Relaxed structures: Pm-3n V3Si(100) on Fm-3m TaN(100)

2 cells of V3Si(100) on 5 of TaN(100), with [01-1] along [01-3]; the film is strained by +5.0% and +5.0% in the plane and −3.6% along its normal. The learned potential PET-MAD placed the film on the substrate, for up to three pairs of terminations. DFT then relaxed up to 6 Å on each side of the interface, with the rest of the substrate held and the rest of the film rigid, and the same atoms of each slab alone.

The interface (30 N, 10 Si, 30 Ta and 30 V atoms), relaxed in r2SCAN+rVV10:
100
Lattice="3.1032 6.2063 0 -6.2063 3.1032 0 0 0 38.4" pbc="T T F"
N -3.381 3.003 7.435
N -0.277 3.003 7.435
N -3.381 6.106 7.435
N -0.277 6.106 7.435
N 2.826 6.106 7.435
Ta -1.831 1.448 7.796
Ta -4.934 4.551 7.796
Ta -1.831 4.551 7.796
Ta 1.272 4.551 7.796
Ta -1.831 7.654 7.796
Ta -3.341 3.025 9.722
Ta -0.238 3.025 9.722
Ta -3.341 6.128 9.722
Ta -0.238 6.128 9.722
Ta 2.865 6.128 9.722
N -1.789 1.476 9.973
N -4.892 4.58 9.973
N -1.789 4.58 9.973
N 1.314 4.58 9.973
N -1.789 7.683 9.973
N -3.404 3.011 11.976
N -0.301 3.011 11.976
N -3.404 6.114 11.976
N -0.301 6.114 11.976
N 2.802 6.114 11.976
Ta -1.844 1.462 12.188
Ta -4.947 4.565 12.188
Ta -1.844 4.565 12.188
Ta 1.259 4.565 12.188
Ta -1.844 7.668 12.188
Ta -0.237 2.881 14.224
Ta -3.286 3.04 14.207
Ta -3.188 6.182 14.184
Ta -0.421 6.151 14.201
Ta 2.881 6.252 14.194
N -1.925 1.379 14.381
N -1.732 4.46 14.404
N -4.719 4.629 14.366
N 1.292 4.598 14.372
N -1.796 7.859 14.497
N -3.335 3.052 16.44
N -0.321 3.22 16.419
N -3.488 6.092 16.378
N -0.154 6.169 16.42
Ta -1.67 1.534 16.497
Ta -5.104 4.607 16.468
N 2.878 6.029 16.491
Ta 1.321 4.543 16.644
Ta -1.821 4.809 16.564
Ta -1.813 7.566 16.675
N -1.937 1.493 18.519
N -4.805 4.539 18.549
N -1.63 4.65 18.615
Ta -0.173 2.907 18.665
Ta -3.279 6.156 18.652
N 1.271 4.623 18.803
Ta 2.838 6.228 18.814
N -1.738 7.761 18.817
Ta -3.275 3.147 19.048
Ta -0.218 6.239 19.384
V 1.501 4.278 20.838
V -2.209 7.932 20.865
V -0.951 3.515 21.142
Si -2.831 5.318 21.14
Si -1.216 0.672 21.173
V -3.042 2.567 21.414
V -5.153 4.598 21.994
V -0.439 6.056 21.958
Si 0.395 3.81 23.249
V -1.457 1.901 23.312
V -2.281 4.174 23.316
V 2.269 5.672 23.297
V -3.213 6.546 23.27
Si -4.467 2.238 23.35
V -5.083 4.586 24.354
V -0.44 6.153 24.383
V -3.106 2.648 25.536
V -0.877 3.407 25.533
V 1.538 4.208 25.509
Si -2.776 5.369 25.545
V -2.428 8.064 25.543
Si -1.226 0.693 25.554
V -5.101 4.578 26.655
V -0.447 6.13 26.655
Si -4.325 2.25 27.737
Si 0.329 3.802 27.737
V -1.627 1.912 27.791
V -2.37 4.137 27.792
V 2.284 5.689 27.792
V -3.178 6.567 27.791
V -5.101 4.58 29.017
V -0.446 6.131 29.017
V -3.151 2.641 29.932
V -0.842 3.41 29.93
V 1.504 4.193 29.932
V -2.394 8.065 29.93
Si -1.221 0.699 30.051
Si -2.773 5.354 30.051
V -5.099 4.579 30.996
V -0.445 6.13 30.996

The strained slab of Pm-3n V3Si(100) alone (10 Si and 30 V atoms), relaxed in r2SCAN+rVV10:
40
Lattice="3.1032 6.2063 0 -6.2063 3.1032 0 0 0 23.04" pbc="T T F"
Si -1.297 0.855 6.493
Si -2.844 5.496 6.492
V -3.09 2.838 6.666
V -1.051 3.515 6.665
V 1.578 4.391 6.667
V -2.616 8.163 6.667
V -5.173 4.725 7.51
V -0.519 6.277 7.511
V -1.696 2.053 8.764
Si -4.402 2.394 8.787
Si 0.262 3.949 8.787
V -2.444 4.292 8.76
V 2.205 5.86 8.756
V -3.243 6.692 8.759
V -5.172 4.723 9.861
V -0.518 6.275 9.86
Si -1.293 0.842 11.015
V -3.199 2.795 11.009
V -0.939 3.546 11.01
V 1.46 4.348 11.01
Si -2.845 5.499 11.015
V -2.495 8.199 11.01
V -5.173 4.724 12.125
V -0.518 6.276 12.125
Si -4.396 2.396 13.207
Si 0.258 3.948 13.207
V -1.698 2.058 13.262
V -2.441 4.283 13.263
V 2.213 5.835 13.263
V -3.249 6.713 13.262
V -5.172 4.725 14.488
V -0.517 6.277 14.488
V -3.222 2.787 15.402
V -0.913 3.556 15.401
V 1.433 4.339 15.402
V -2.465 8.211 15.401
Si -1.292 0.845 15.521
Si -2.844 5.5 15.521
V -5.17 4.724 16.467
V -0.516 6.276 16.467

The interface (30 N, 10 Si, 30 Ta and 30 V atoms), relaxed in r2SCAN+rVV10:
100
Lattice="3.1032 6.2063 0 -6.2063 3.1032 0 0 0 36" pbc="T T F"
N -3.381 3.003 6.55
N -0.277 3.003 6.55
N -3.381 6.106 6.55
N -0.277 6.106 6.55
N 2.826 6.106 6.55
Ta -1.831 1.448 6.911
Ta -4.934 4.551 6.911
Ta -1.831 4.551 6.911
Ta 1.272 4.551 6.911
Ta -1.831 7.654 6.911
Ta -3.341 3.025 8.836
Ta -0.238 3.025 8.836
Ta -3.341 6.128 8.836
Ta -0.238 6.128 8.836
Ta 2.865 6.128 8.836
N -1.789 1.476 9.088
N -4.892 4.58 9.088
N -1.789 4.58 9.088
N 1.314 4.58 9.088
N -1.789 7.683 9.088
N -3.404 3.011 11.091
N -0.301 3.011 11.091
N -3.404 6.114 11.091
N -0.301 6.114 11.091
N 2.802 6.114 11.091
Ta -1.844 1.462 11.302
Ta -4.947 4.565 11.302
Ta -1.844 4.565 11.302
Ta 1.259 4.565 11.302
Ta -1.844 7.668 11.302
Ta -0.268 2.865 13.319
Ta -3.216 3.022 13.277
Ta -3.151 6.106 13.291
Ta -0.346 6.11 13.325
Ta 2.854 6.256 13.317
N 1.337 4.529 13.431
N -4.724 4.595 13.426
N -1.785 7.842 13.506
N -1.703 4.466 13.64
N -1.907 1.391 13.653
N -0.234 3.158 15.532
Ta -5.091 4.561 15.496
N -3.463 6.05 15.537
N -3.341 2.969 15.569
Ta 1.376 4.619 15.572
N 2.934 6.011 15.57
Ta -1.784 7.445 15.608
N -0.114 6.124 15.652
Ta -1.658 1.47 15.808
Ta -1.819 4.635 15.804
N -4.839 4.59 17.602
N 1.335 4.55 17.636
N -1.785 7.737 17.636
Ta -0.255 2.902 17.744
Ta -3.314 3.12 17.751
Ta -3.23 5.999 17.823
Ta 2.862 6.256 17.866
N -1.882 1.459 18.026
Ta -0.333 6.074 18.003
N -1.737 4.459 18.139
V 1.259 4.269 19.557
V -1.678 7.976 19.561
V -1.702 1.668 20.078
V -2.009 4.124 20.265
Si -4.795 4.46 20.579
Si -0.281 6.036 20.688
V 2.541 5.82 20.805
V -2.962 6.332 20.772
V -4.082 2.152 21.73
V 0.582 3.693 21.694
Si -1.749 2.912 22.676
V 0.184 0.955 22.836
V -3.649 4.881 22.823
V 0.999 6.426 22.82
V -1.415 5.58 22.862
Si -3.296 7.575 22.922
V -4.052 2.145 23.939
V 0.57 3.687 23.916
V -1.336 1.717 25.086
V -2.136 4.123 25.086
Si -4.835 4.473 25.085
V 2.519 5.674 25.086
Si -0.181 6.025 25.085
V -2.888 6.372 25.086
V -4.063 2.146 26.238
V 0.591 3.698 26.238
V 0.178 0.973 27.287
Si -1.736 2.921 27.344
V -3.647 4.869 27.292
V -1.374 5.628 27.287
V 1.008 6.42 27.292
Si -3.288 7.576 27.344
V -4.062 2.151 28.547
V 0.593 3.703 28.547
V -1.293 1.589 29.48
V -2.186 4.249 29.485
Si -4.844 4.475 29.524
V 2.468 5.801 29.485
Si -0.19 6.026 29.524
V -2.845 6.244 29.48

The strained slab of Pm-3n V3Si(100) alone (10 Si and 30 V atoms), relaxed in r2SCAN+rVV10:
40
Lattice="3.1032 6.2063 0 -6.2063 3.1032 0 0 0 23.04" pbc="T T F"
V -4.144 2.203 6.52
V 0.511 3.755 6.52
Si -4.92 4.531 7.493
Si -0.265 6.082 7.493
V -1.429 1.814 7.628
V -2.205 4.144 7.628
V 2.45 5.695 7.628
V -2.981 6.469 7.628
V -4.145 2.203 8.551
V 0.51 3.755 8.551
V 0.057 1.017 9.761
Si -1.818 2.978 9.83
V -3.692 4.94 9.762
V -1.495 5.672 9.761
V 0.962 6.491 9.762
Si -3.369 7.633 9.83
V -4.146 2.202 10.963
V 0.509 3.754 10.963
V -1.419 1.775 12.026
V -2.219 4.18 12.026
Si -4.918 4.531 12.025
V 2.436 5.732 12.026
Si -0.264 6.082 12.025
V -2.971 6.43 12.026
V -4.146 2.204 13.179
V 0.508 3.755 13.179
V 0.095 1.03 14.227
V -3.73 4.926 14.232
V -1.457 5.685 14.227
V 0.925 6.478 14.232
Si -1.82 2.979 14.284
Si -3.371 7.634 14.284
V -4.145 2.208 15.487
V 0.509 3.76 15.487
V -1.376 1.647 16.42
V -2.269 4.307 16.426
V 2.385 5.859 16.426
V -2.928 6.302 16.42
Si -4.928 4.532 16.465
Si -0.273 6.084 16.465
